Relaxed structures: Fm-3m CoSi2(110) on Pnma Sb2S3(101)

3 cells of CoSi2(110) on 1 of Sb2S3(101), with [1-10] along [010]; the film is strained by +2.3% and +0.6% in the plane and −1.1% along its normal. The learned potential PET-MAD placed the film on the substrate, for up to three pairs of terminations. DFT then relaxed up to 6 Å on each side of the interface, with the rest of the substrate held and the rest of the film rigid, and the same atoms of each slab alone.

The strained slab of Fm-3m CoSi2(110) alone (21 Co and 42 Si atoms), relaxed in r2SCAN+rVV10:
63
Lattice="3.8389 0 0 0 16.0262 0 0 0 25.6" pbc="T T F"
Co 0.982 3.17 7.235
Co 0.982 8.512 7.235
Co 0.982 13.854 7.235
Si 2.901 1.897 7.339
Si 2.901 4.443 7.34
Si 2.901 7.239 7.339
Si 2.901 9.785 7.34
Si 2.901 12.581 7.339
Si 2.901 15.127 7.34
Co 2.901 0.499 9.093
Si 0.982 1.825 9.091
Si 0.982 4.514 9.091
Co 2.901 5.841 9.093
Si 0.982 7.167 9.091
Si 0.982 9.856 9.091
Co 2.901 11.183 9.093
Si 0.982 12.509 9.091
Si 0.982 15.198 9.091
Co 0.982 3.17 10.938
Co 0.982 8.512 10.938
Co 0.982 13.854 10.938
Si 2.901 1.872 10.961
Si 2.901 4.468 10.961
Si 2.901 7.214 10.961
Si 2.901 9.81 10.961
Si 2.901 12.556 10.961
Si 2.901 15.152 10.961
Co 2.901 0.498 12.801
Si 0.981 1.81 12.801
Si 0.982 4.53 12.801
Co 2.901 5.84 12.801
Si 0.981 7.152 12.801
Si 0.982 9.872 12.801
Co 2.901 11.182 12.801
Si 0.981 12.494 12.801
Si 0.982 15.214 12.801
Si 2.901 1.864 14.633
Si 2.901 4.48 14.634
Si 2.901 7.206 14.633
Si 2.901 9.822 14.634
Si 2.901 12.549 14.633
Si 2.901 15.164 14.634
Co 0.98 3.17 14.656
Co 0.98 8.512 14.656
Co 0.98 13.854 14.656
Co 2.901 0.5 16.502
Si 0.982 1.817 16.501
Si 0.983 4.528 16.502
Co 2.901 5.842 16.502
Si 0.982 7.159 16.501
Si 0.983 9.87 16.502
Co 2.901 11.184 16.502
Si 0.982 12.501 16.501
Si 0.983 15.212 16.502
Si 2.901 4.405 18.248
Si 2.901 9.747 18.248
Si 2.901 15.089 18.248
Si 2.899 1.936 18.254
Co 0.979 3.171 18.303
Si 2.899 7.278 18.254
Co 0.979 8.514 18.303
Si 2.899 12.62 18.254
Co 0.979 13.856 18.303
